Relaxed structures: C2/c Cu6Sn5(001) on C2/c SrSiO3(100)

2 cells of Cu6Sn5(001) on 1 of SrSiO3(100), with [010] along [010]; the film is strained by −0.6% and −1.6% in the plane and +1.2% along its normal. The learned potential PET-MAD placed the film on the substrate, for up to three pairs of terminations. DFT then relaxed up to 6 Å on each side of the interface, with the rest of the substrate held and the rest of the film rigid, and the same atoms of each slab alone.

The interface (36 Cu, 72 O, 24 Si, 30 Sn and 24 Sr atoms), relaxed in r2SCAN+rVV10:
186
Lattice="7.1194 0 0 0 10.8777 0 0 0 51.2" pbc="T T F"
Sr 5.67 2.992 6.72
O 0.709 1.945 6.927
O 6.206 7.157 6.887
Si 0.362 0.789 7.988
O 6.585 4.634 7.98
Si 6.876 6.24 7.955
O 0.664 10.13 8.006
O 5.779 0.897 8.078
O 1.413 6.303 8.153
Sr 5.413 8.992 8.358
O 4.064 2.702 8.643
Sr 1.811 3.714 8.61
O 3.287 8.087 9.037
Si 4.756 1.405 9.305
O 0.947 1.409 9.439
Si 2.422 6.818 9.376
O 6.258 6.758 9.44
O 4.009 0.137 9.867
O 3.092 5.458 9.923
Sr 1.895 9.872 10.277
Sr 5.306 4.573 10.43
O 5.733 1.956 10.537
O 1.4 7.297 10.63
Si 0.261 1.991 10.837
Si 6.873 7.415 10.835
O 6.493 8.963 10.834
O 0.652 3.54 10.882
O 0.564 0.951 11.991
O 6.486 6.378 11.985
Sr 1.78 5.245 12.254
Sr 5.34 10.683 12.254
O 4.236 4.111 12.563
O 2.884 9.55 12.563
O 4.216 1.493 13.662
Si 3.863 3.049 13.691
O 2.903 6.932 13.662
Si 3.256 8.488 13.691
O 2.208 3.151 13.887
O 4.912 8.59 13.887
Sr 1.718 0.532 14.124
Sr 5.401 5.971 14.124
O 0.46 4.958 14.573
O 6.659 10.397 14.573
Si 1.192 3.652 15.113
O 4.501 3.652 15.113
O 2.618 9.091 15.113
Si 5.928 9.091 15.113
O 0.46 2.345 15.653
O 6.659 7.784 15.653
Sr 5.401 1.332 16.102
Sr 1.718 6.771 16.102
O 2.208 4.153 16.339
O 4.912 9.591 16.339
Si 3.863 4.255 16.535
Si 3.256 9.694 16.535
O 2.903 0.372 16.564
O 4.216 5.81 16.564
O 4.236 3.193 17.663
O 2.884 8.632 17.663
Sr 1.78 2.059 17.971
Sr 5.34 7.498 17.971
O 6.443 0.925 18.28
O 0.676 6.364 18.28
O 0.657 3.746 19.379
Si 0.303 5.302 19.408
O 6.463 9.185 19.379
Si 6.816 10.741 19.408
O 5.767 5.404 19.604
O 1.352 10.843 19.604
Sr 5.278 2.785 19.841
Sr 1.841 8.224 19.841
O 3.1 1.773 20.291
O 4.02 7.211 20.291
Si 2.368 0.466 20.83
O 6.178 0.466 20.83
O 0.942 5.905 20.83
Si 4.751 5.905 20.83
O 4.02 4.599 21.37
O 3.1 10.037 21.37
Sr 1.841 3.586 21.82
Sr 5.278 9.025 21.82
O 1.352 0.967 22.056
O 5.767 6.406 22.056
Si 6.816 1.069 22.253
O 6.463 2.625 22.281
Si 0.303 6.508 22.253
O 0.657 8.064 22.281
O 6.443 0.007 23.38
O 0.676 5.446 23.38
Sr 5.34 4.312 23.689
Sr 1.78 9.751 23.689
O 2.901 3.2 23.97
O 4.179 8.622 23.977
O 2.9 0.588 25.078
Si 3.276 2.136 25.096
O 4.245 6.018 25.092
Si 3.856 7.566 25.116
O 4.92 2.257 25.314
O 2.202 7.618 25.367
Sr 1.714 5.016 25.523
Sr 5.448 10.557 25.605
O 6.611 4.096 26.072
O 0.476 9.444 26.063
O 2.63 2.754 26.502
O 4.534 8.152 26.527
Si 5.937 2.721 26.573
Si 1.215 8.15 26.6
O 6.809 1.449 26.892
O 0.503 6.853 27.219
Sr 5.404 5.849 27.419
Sr 1.764 0.474 27.52
O 4.889 3.18 27.792
O 2.265 8.646 27.803
Si 3.253 3.363 27.918
O 2.996 4.954 27.88
Si 3.927 8.864 27.912
O 4.189 10.409 27.862
O 2.496 2.469 29.008
O 4.355 7.805 29.059
Sr 2.085 6.614 29.298
Cu 5.304 8.141 30.742
Cu 1.94 2.77 30.81
Sn 4.414 3.919 31.106
Sn 0.59 9.255 31.054
Cu 5.541 10.52 31.725
Cu 2.048 5.027 31.917
Sn 6.76 6.203 31.922
Sn 3.205 0.754 32.021
Cu 0.627 0.794 32.056
Cu 4.177 6.28 32.215
Cu 5.5 1.991 32.516
Cu 1.936 7.437 32.549
Sn 0.669 3.193 33.053
Sn 4.222 8.726 33.075
Cu 1.771 9.771 33.517
Cu 5.41 4.343 33.585
Sn 6.518 10.869 34.258
Sn 3.001 5.403 34.359
Cu 1.79 1.156 34.56
Cu 5.359 6.631 34.563
Sn 4.167 2.308 34.786
Sn 0.616 7.741 34.797
Cu 1.774 3.429 35.569
Cu 5.346 8.899 35.566
Sn 2.884 9.927 35.946
Sn 6.464 4.491 35.97
Cu 5.171 0.356 36.54
Cu 1.611 5.795 36.54
Sn 0.373 1.539 36.999
Cu 2.95 1.535 36.998
Sn 3.932 6.978 36.999
Cu 6.51 6.973 36.998
Cu 5.174 2.711 37.463
Cu 1.615 8.15 37.463
Sn 2.885 4.013 38.061
Sn 6.444 9.452 38.061
Cu 5.322 5.078 38.392
Cu 1.762 10.517 38.392
Sn 4.196 0.704 39.166
Sn 0.636 6.143 39.166
Cu 1.783 1.904 39.454
Cu 5.343 7.343 39.454
Sn 6.498 3.13 39.719
Sn 2.938 8.569 39.719
Cu 1.783 4.164 40.527
Cu 5.343 9.603 40.527
Sn 4.223 5.209 40.826
Sn 0.663 10.648 40.826
Cu 5.551 1.081 41.418
Cu 1.992 6.52 41.418
Cu 0.627 2.276 41.833
Cu 4.187 7.715 41.833
Sn 3.233 2.222 41.888
Sn 6.793 7.66 41.888
Cu 5.565 3.45 42.282
Cu 2.005 8.889 42.282
Sn 0.732 4.812 43.104
Sn 4.292 10.251 43.104
Cu 1.754 0.312 43.232
Cu 5.314 5.751 43.232
Sn 6.454 1.494 44.121
Cu 1.799 2.642 44.056
Sn 2.895 6.933 44.121
Cu 5.358 8.081 44.056
Sn 4.076 3.801 44.533
Sn 0.517 9.239 44.533

The strained slab of C2/c Cu6Sn5(001) alone (36 Cu and 30 Sn atoms), relaxed in r2SCAN+rVV10:
66
Lattice="7.1194 0 0 0 10.8777 0 0 0 26.88" pbc="T T F"
Cu 1.946 2.716 6.718
Sn 4.301 3.859 6.677
Cu 5.505 8.156 6.717
Sn 0.74 9.298 6.677
Cu 2.039 5.064 7.452
Cu 5.597 10.504 7.452
Sn 3.237 0.707 7.623
Sn 6.797 6.145 7.618
Cu 0.644 0.831 7.795
Cu 4.205 6.269 7.797
Cu 5.501 1.994 8.185
Cu 1.941 7.433 8.185
Sn 0.608 3.277 8.818
Sn 4.167 8.716 8.818
Cu 5.333 4.346 9.202
Cu 1.772 9.784 9.202
Sn 2.962 5.43 9.95
Sn 6.522 10.868 9.95
Cu 1.78 1.185 10.222
Cu 5.339 6.624 10.222
Sn 4.154 2.316 10.445
Sn 0.594 7.754 10.444
Cu 1.768 3.465 11.256
Cu 5.328 8.904 11.256
Sn 6.428 4.508 11.623
Sn 2.868 9.947 11.623
Cu 5.147 0.376 12.199
Cu 1.587 5.815 12.199
Sn 0.348 1.559 12.658
Cu 2.926 1.554 12.657
Sn 3.908 6.998 12.658
Cu 6.486 6.993 12.657
Cu 5.15 2.731 13.122
Cu 1.591 8.17 13.122
Sn 2.861 4.033 13.72
Sn 6.42 9.472 13.72
Cu 5.297 5.098 14.051
Cu 1.738 10.537 14.051
Sn 4.171 0.724 14.825
Sn 0.612 6.162 14.825
Cu 1.759 1.924 15.113
Cu 5.319 7.363 15.113
Sn 6.474 3.15 15.378
Sn 2.914 8.589 15.378
Cu 1.759 4.184 16.186
Cu 5.318 9.623 16.186
Sn 4.199 5.229 16.485
Sn 0.639 10.668 16.485
Cu 5.527 1.101 17.077
Cu 1.967 6.539 17.077
Sn 3.209 2.241 17.547
Cu 0.603 2.296 17.492
Cu 4.163 7.735 17.492
Sn 6.769 7.68 17.547
Cu 5.541 3.47 17.941
Cu 1.981 8.909 17.941
Sn 0.708 4.832 18.763
Sn 4.268 10.271 18.763
Cu 1.73 0.332 18.891
Cu 5.29 5.771 18.891
Cu 1.775 2.662 19.715
Cu 5.334 8.101 19.715
Sn 6.43 1.514 19.78
Sn 2.871 6.953 19.78
Sn 4.052 3.821 20.192
Sn 0.492 9.259 20.192

The interface (36 Cu, 72 O, 24 Si, 30 Sn and 24 Sr atoms), relaxed in r2SCAN+rVV10:
186
Lattice="7.1194 0 0 0 10.8777 0 0 0 51.2" pbc="T T F"
Sr 5.67 2.992 6.6
O 0.709 1.945 6.807
O 6.206 7.157 6.767
Si 6.876 6.24 7.836
Si 0.362 0.789 7.869
O 6.585 4.634 7.86
O 0.664 10.13 7.887
O 5.779 0.897 7.958
O 1.413 6.303 8.033
Sr 5.413 8.992 8.238
O 4.064 2.702 8.523
Sr 1.811 3.714 8.49
O 3.287 8.087 8.917
Si 4.756 1.405 9.185
O 0.947 1.409 9.319
Si 2.422 6.818 9.256
O 6.258 6.758 9.32
O 4.009 0.137 9.747
O 3.092 5.458 9.803
Sr 1.895 9.872 10.157
Sr 5.306 4.573 10.31
O 5.733 1.956 10.418
O 1.4 7.297 10.511
Si 0.261 1.991 10.717
Si 6.873 7.415 10.715
O 6.493 8.963 10.714
O 0.652 3.54 10.762
O 0.564 0.951 11.871
O 6.486 6.378 11.865
Sr 1.78 5.245 12.135
Sr 5.34 10.683 12.135
O 4.236 4.111 12.443
O 2.884 9.55 12.443
O 4.216 1.493 13.542
O 2.903 6.932 13.542
Si 3.863 3.049 13.571
Si 3.256 8.488 13.571
O 2.208 3.151 13.767
O 4.912 8.59 13.767
Sr 1.718 0.532 14.004
Sr 5.401 5.971 14.004
O 0.46 4.958 14.454
O 6.659 10.397 14.454
Si 1.192 3.652 14.993
O 4.501 3.652 14.993
O 2.618 9.091 14.993
Si 5.928 9.091 14.993
O 0.46 2.345 15.533
O 6.659 7.784 15.533
Sr 5.401 1.332 15.983
Sr 1.718 6.771 15.983
O 2.208 4.153 16.219
O 4.912 9.591 16.219
O 2.903 0.372 16.444
Si 3.863 4.255 16.416
O 4.216 5.81 16.444
Si 3.256 9.694 16.416
O 4.236 3.193 17.544
O 2.884 8.632 17.544
Sr 1.78 2.059 17.852
Sr 5.34 7.498 17.852
O 6.443 0.925 18.16
O 0.676 6.364 18.16
O 0.657 3.746 19.259
Si 0.303 5.302 19.288
O 6.463 9.185 19.259
Si 6.816 10.741 19.288
O 5.767 5.404 19.484
O 1.352 10.843 19.484
Sr 5.278 2.785 19.721
Sr 1.841 8.224 19.721
O 3.1 1.773 20.171
O 4.02 7.211 20.171
Si 2.368 0.466 20.71
O 6.178 0.466 20.71
O 0.942 5.905 20.71
Si 4.751 5.905 20.71
O 4.02 4.599 21.25
O 3.1 10.037 21.25
Sr 1.841 3.586 21.7
Sr 5.278 9.025 21.7
O 1.352 0.967 21.936
O 5.767 6.406 21.936
Si 6.816 1.069 22.133
Si 0.303 6.508 22.133
O 6.463 2.625 22.161
O 0.657 8.064 22.161
O 6.443 0.007 23.261
O 0.676 5.446 23.261
Sr 5.34 4.312 23.569
Sr 1.78 9.751 23.569
O 2.916 3.197 23.832
O 4.17 8.615 23.854
O 2.901 0.594 24.958
Si 3.286 2.142 24.969
O 4.236 6.011 24.969
Si 3.849 7.561 24.996
O 4.928 2.255 25.195
O 2.197 7.617 25.259
Sr 1.713 5.02 25.412
Sr 5.452 10.555 25.497
O 6.614 4.097 25.945
O 0.477 9.438 25.958
O 2.644 2.782 26.364
O 4.53 8.145 26.404
Si 5.943 2.725 26.456
Si 1.214 8.143 26.5
O 6.814 1.452 26.774
O 0.504 6.846 27.116
Sr 5.402 5.844 27.304
Sr 1.776 0.47 27.383
O 4.9 3.193 27.677
O 2.262 8.634 27.707
O 4.193 10.39 27.741
Si 3.261 3.365 27.795
O 2.996 4.955 27.793
Si 3.925 8.847 27.794
O 2.505 2.432 28.844
O 4.359 7.774 28.929
Sr 2.081 6.607 29.238
Cu 5.381 8.179 30.543
Cu 1.971 2.762 30.628
Sn 0.578 9.278 31.186
Sn 4.265 3.949 31.285
Sn 2.923 0.525 31.647
Sn 6.528 6.03 31.624
Cu 5.338 10.354 31.716
Cu 1.791 4.876 31.832
Cu 5.201 1.822 32.571
Cu 1.694 7.245 32.597
Sn 0.583 2.712 32.772
Sn 4.152 8.204 32.818
Cu 1.912 9.562 33.529
Cu 5.529 4.123 33.601
Sn 6.736 10.775 33.899
Cu 0.579 5.316 34.012
Sn 3.2 5.331 33.978
Cu 4.131 10.741 33.99
Cu 1.927 1.042 34.407
Cu 5.51 6.512 34.392
Sn 4.169 2.338 35.023
Sn 0.633 7.791 35.036
Cu 1.748 3.41 35.302
Cu 5.323 8.86 35.311
Sn 6.455 4.464 36.125
Sn 2.893 9.896 36.114
Cu 5.333 0.225 36.406
Cu 1.773 5.664 36.406
Sn 0.635 1.434 36.699
Sn 4.194 6.873 36.699
Cu 5.305 2.488 37.47
Cu 1.746 7.927 37.47
Sn 2.864 3.547 37.802
Sn 6.423 8.986 37.802
Cu 5.159 4.848 38.401
Cu 1.599 10.287 38.401
Sn 3.92 0.593 38.86
Cu 6.498 0.588 38.859
Sn 0.361 6.032 38.86
Cu 2.939 6.027 38.859
Cu 1.603 1.765 39.324
Cu 5.163 7.204 39.324
Sn 6.46 3.089 39.912
Sn 2.901 8.528 39.912
Cu 1.748 4.124 40.273
Cu 5.308 9.563 40.273
Sn 4.178 5.205 41.059
Sn 0.619 10.644 41.059
Cu 5.375 0.954 41.278
Cu 1.816 6.393 41.278
Sn 2.976 2.163 41.521
Sn 6.536 7.602 41.521
Cu 5.401 3.228 42.313
Cu 1.841 8.667 42.313
Sn 0.768 4.317 42.864
Sn 4.328 9.756 42.864
Cu 2.002 0.089 43.296
Cu 5.562 5.528 43.296
Cu 4.202 1.351 43.658
Cu 0.642 6.79 43.658
Sn 6.758 1.349 43.769
Sn 3.199 6.788 43.769
Cu 1.995 2.404 44.017
Cu 5.555 7.843 44.017
Sn 4.029 3.83 44.647
Sn 0.469 9.269 44.647

The strained slab of C2/c Cu6Sn5(001) alone (36 Cu and 30 Sn atoms), relaxed in r2SCAN+rVV10:
66
Lattice="7.1194 0 0 0 10.8777 0 0 0 26.88" pbc="T T F"
Cu 2.124 2.684 6.549
Cu 5.68 8.124 6.547
Sn 4.315 3.916 6.847
Sn 0.754 9.353 6.847
Sn 2.995 0.423 7.229
Sn 6.556 5.864 7.23
Cu 1.836 4.898 7.412
Cu 5.395 10.337 7.411
Cu 5.19 1.793 8.278
Cu 1.631 7.231 8.279
Sn 0.527 2.733 8.5
Sn 4.087 8.171 8.501
Cu 5.481 4.112 9.25
Cu 1.921 9.551 9.25
Sn 3.183 5.309 9.593
Sn 6.742 10.749 9.592
Cu 0.561 5.301 9.655
Cu 4.121 10.74 9.654
Cu 1.923 1.049 10.067
Cu 5.483 6.488 10.067
Sn 4.151 2.337 10.706
Sn 0.591 7.776 10.706
Cu 1.733 3.416 10.98
Cu 5.293 8.855 10.98
Sn 6.438 4.459 11.787
Sn 2.878 9.898 11.787
Cu 5.308 0.224 12.068
Cu 1.748 5.663 12.068
Sn 0.61 1.433 12.362
Sn 4.17 6.872 12.362
Cu 5.28 2.486 13.133
Cu 1.721 7.925 13.133
Sn 2.838 3.546 13.465
Sn 6.398 8.985 13.465
Cu 5.134 4.847 14.064
Cu 1.574 10.286 14.064
Sn 3.896 0.591 14.523
Cu 6.473 0.587 14.522
Sn 0.336 6.03 14.523
Cu 2.914 6.025 14.522
Cu 1.578 1.763 14.987
Cu 5.138 7.202 14.987
Sn 6.435 3.087 15.575
Sn 2.876 8.526 15.575
Cu 1.723 4.123 15.935
Cu 5.283 9.562 15.935
Sn 4.154 5.204 16.722
Sn 0.594 10.643 16.722
Cu 5.35 0.953 16.941
Cu 1.791 6.392 16.941
Sn 2.951 2.161 17.184
Sn 6.511 7.6 17.184
Cu 5.376 3.227 17.975
Cu 1.816 8.666 17.975
Sn 0.743 4.316 18.527
Sn 4.303 9.755 18.527
Cu 1.977 0.088 18.959
Cu 5.537 5.527 18.959
Cu 4.177 1.349 19.32
Cu 0.618 6.788 19.32
Sn 6.733 1.347 19.431
Sn 3.174 6.786 19.431
Cu 1.97 2.403 19.68
Cu 5.53 7.841 19.68
Sn 4.004 3.829 20.309
Sn 0.444 9.268 20.309

The interface (36 Cu, 72 O, 24 Si, 30 Sn and 24 Sr atoms), relaxed in r2SCAN+rVV10:
186
Lattice="7.1194 0 0 0 10.8777 0 0 0 51.2" pbc="T T F"
Sr 5.67 2.992 6.724
O 0.709 1.945 6.932
O 6.206 7.157 6.892
Si 0.362 0.789 7.993
O 6.585 4.634 7.985
Si 6.876 6.24 7.96
O 0.664 10.13 8.011
O 5.779 0.897 8.083
O 1.413 6.303 8.158
Sr 5.413 8.992 8.363
O 4.064 2.702 8.648
Sr 1.811 3.714 8.615
O 3.287 8.087 9.041
Si 4.756 1.405 9.31
O 0.947 1.409 9.444
Si 2.422 6.818 9.38
O 6.258 6.758 9.445
O 4.009 0.137 9.872
O 3.092 5.458 9.928
Sr 1.895 9.872 10.282
Sr 5.306 4.573 10.435
O 5.733 1.956 10.542
O 1.4 7.297 10.635
Si 0.261 1.991 10.842
Si 6.873 7.415 10.84
O 6.493 8.963 10.839
O 0.652 3.54 10.886
O 0.564 0.951 11.996
O 6.486 6.378 11.99
Sr 1.78 5.245 12.259
Sr 5.34 10.683 12.259
O 4.236 4.111 12.568
O 2.884 9.55 12.568
O 4.216 1.493 13.667
Si 3.863 3.049 13.695
O 2.903 6.932 13.667
Si 3.256 8.488 13.695
O 2.208 3.151 13.892
O 4.912 8.59 13.892
Sr 1.718 0.532 14.128
Sr 5.401 5.971 14.128
O 0.46 4.958 14.578
O 6.659 10.397 14.578
Si 1.192 3.652 15.118
O 4.501 3.652 15.118
O 2.618 9.091 15.118
Si 5.928 9.091 15.118
O 0.46 2.345 15.658
O 6.659 7.784 15.658
Sr 5.401 1.332 16.107
Sr 1.718 6.771 16.107
O 2.208 4.153 16.344
O 4.912 9.591 16.344
Si 3.863 4.255 16.54
Si 3.256 9.694 16.54
O 2.903 0.372 16.569
O 4.216 5.81 16.569
O 4.236 3.193 17.668
O 2.884 8.632 17.668
Sr 1.78 2.059 17.977
Sr 5.34 7.498 17.977
O 6.443 0.925 18.285
O 0.676 6.364 18.285
O 0.657 3.746 19.384
Si 0.303 5.302 19.413
O 6.463 9.185 19.384
Si 6.816 10.741 19.413
O 5.767 5.404 19.609
O 1.352 10.843 19.609
Sr 5.278 2.785 19.846
Sr 1.841 8.224 19.846
O 3.1 1.773 20.295
O 4.02 7.211 20.295
Si 2.368 0.466 20.835
O 6.178 0.466 20.835
O 0.942 5.905 20.835
Si 4.751 5.905 20.835
O 4.02 4.599 21.375
O 3.1 10.037 21.375
Sr 1.841 3.586 21.825
Sr 5.278 9.025 21.825
O 1.352 0.967 22.061
O 5.767 6.406 22.061
Si 6.816 1.069 22.258
O 6.463 2.625 22.286
Si 0.303 6.508 22.258
O 0.657 8.064 22.286
O 6.443 0.007 23.385
O 0.676 5.446 23.385
Sr 5.34 4.312 23.694
Sr 1.78 9.751 23.694
O 2.895 3.215 23.977
O 4.187 8.622 23.992
O 2.876 0.609 25.077
Si 3.265 2.153 25.106
O 4.235 6.012 25.096
Si 3.855 7.561 25.128
O 4.909 2.265 25.325
O 2.2 7.631 25.373
Sr 1.704 5.033 25.542
Sr 5.442 10.562 25.604
O 6.603 4.101 26.077
O 0.473 9.447 26.075
O 2.63 2.783 26.514
O 4.522 8.136 26.547
Si 5.93 2.729 26.583
Si 1.208 8.149 26.611
O 6.8 1.454 26.89
O 0.497 6.848 27.211
Sr 1.74 0.469 27.517
Sr 5.416 5.846 27.469
O 4.894 3.189 27.814
O 2.248 8.632 27.828
O 4.154 10.43 27.799
Si 3.266 3.385 27.926
O 3.002 4.972 27.93
Si 3.904 8.885 27.904
O 2.489 2.475 28.999
O 4.371 7.886 29.092
Sr 2.048 6.613 29.372
Sn 5.515 8.421 30.922
Sn 2.344 2.714 31.085
Sn 6.547 5.477 31.34
Sn 3.068 10.656 31.305
Cu 0.606 9.674 31.351
Cu 4.19 4.356 31.5
Cu 0.679 1.116 32.246
Sn 5.345 2.118 32.274
Cu 4.22 6.631 32.321
Sn 1.756 7.603 32.542
Cu 0.484 3.494 33.096
Cu 4.072 8.95 33.198
Cu 5.397 4.641 33.661
Sn 2.787 4.761 33.745
Cu 1.819 10.094 33.651
Sn 6.357 10.176 33.689
Cu 4.002 0.436 33.981
Cu 0.428 5.832 34.028
Sn 1.75 1.723 34.666
Sn 5.327 7.159 34.704
Cu 4.198 2.767 34.93
Cu 0.641 8.21 34.981
Sn 6.61 3.803 35.763
Sn 3.061 9.268 35.774
Cu 4.211 5.032 36.087
Cu 0.648 10.483 36.053
Sn 5.327 0.815 36.337
Sn 1.767 6.253 36.337
Cu 0.656 1.868 37.108
Cu 4.216 7.307 37.108
Sn 3.098 2.927 37.44
Sn 6.658 8.366 37.44
Cu 0.803 4.229 38.039
Cu 4.363 9.667 38.039
Cu 3.023 5.407 38.497
Sn 5.601 5.412 38.498
Cu 6.583 10.846 38.497
Sn 2.042 10.851 38.498
Cu 4.359 1.145 38.962
Cu 0.799 6.584 38.962
Sn 6.649 2.447 39.56
Sn 3.089 7.885 39.56
Cu 4.205 3.498 39.883
Cu 0.645 8.937 39.883
Sn 1.788 4.6 40.697
Sn 5.348 10.039 40.697
Cu 0.594 0.33 40.936
Cu 4.154 5.769 40.936
Sn 3.004 1.528 41.203
Sn 6.563 6.967 41.203
Cu 0.635 2.607 41.967
Cu 4.195 8.046 41.967
Sn 5.34 3.671 42.316
Sn 1.781 9.11 42.316
Cu 0.44 4.962 42.964
Cu 4 10.4 42.964
Cu 1.758 0.693 43.357
Sn 6.269 0.822 43.433
Cu 5.318 6.132 43.357
Sn 2.709 6.261 43.433
Cu 3.911 1.903 43.699
Cu 0.351 7.342 43.699
Cu 3.996 4.263 44.416
Cu 0.436 9.701 44.416
Sn 1.667 3.111 44.483
Sn 5.227 8.55 44.483

The strained slab of C2/c Cu6Sn5(001) alone (36 Cu and 30 Sn atoms), relaxed in r2SCAN+rVV10:
66
Lattice="7.1194 0 0 0 10.8777 0 0 0 26.88" pbc="T T F"
Sn 1.908 3.176 6.66
Sn 5.471 8.612 6.66
Sn 3.104 0.05 7.076
Cu 4.198 4.337 7.149
Sn 6.663 5.488 7.076
Cu 0.64 9.776 7.149
Cu 0.703 1.228 7.959
Sn 5.302 2.15 8.024
Cu 4.262 6.666 7.959
Sn 1.742 7.589 8.025
Cu 0.454 3.53 8.911
Cu 4.015 8.969 8.909
Sn 2.781 4.763 9.335
Sn 6.341 10.202 9.334
Cu 5.384 4.701 9.371
Cu 1.824 10.139 9.37
Cu 4.03 0.465 9.762
Cu 0.47 5.904 9.762
Sn 1.787 1.759 10.37
Sn 5.347 7.198 10.37
Cu 4.216 2.822 10.667
Cu 0.657 8.261 10.667
Sn 6.638 3.843 11.466
Sn 3.079 9.281 11.465
Cu 4.229 5.083 11.768
Cu 0.669 10.522 11.768
Sn 5.347 0.849 12.05
Sn 1.787 6.288 12.05
Cu 0.676 1.903 12.82
Cu 4.236 7.342 12.82
Sn 3.118 2.962 13.152
Sn 6.678 8.401 13.152
Cu 0.823 4.263 13.751
Cu 4.382 9.702 13.751
Sn 2.061 0.008 14.21
Cu 6.603 0.003 14.209
Cu 3.043 5.442 14.209
Sn 5.621 5.447 14.21
Cu 4.379 1.18 14.674
Cu 0.819 6.619 14.674
Sn 6.668 2.481 15.272
Sn 3.109 7.92 15.272
Cu 4.225 3.533 15.595
Cu 0.665 8.972 15.595
Sn 1.808 4.634 16.409
Sn 5.368 10.073 16.409
Cu 0.614 0.365 16.648
Cu 4.174 5.803 16.648
Sn 3.023 1.563 16.916
Sn 6.583 7.002 16.916
Cu 0.655 2.642 17.679
Cu 4.214 8.081 17.679
Sn 5.36 3.705 18.028
Sn 1.8 9.144 18.028
Cu 0.46 4.996 18.676
Cu 4.02 10.435 18.676
Cu 1.778 0.727 19.069
Sn 6.288 0.856 19.145
Cu 5.338 6.166 19.069
Sn 2.729 6.295 19.145
Cu 3.931 1.937 19.411
Cu 0.371 7.376 19.411
Cu 4.015 4.297 20.128
Cu 0.456 9.736 20.128
Sn 1.687 3.146 20.195
Sn 5.246 8.585 20.195
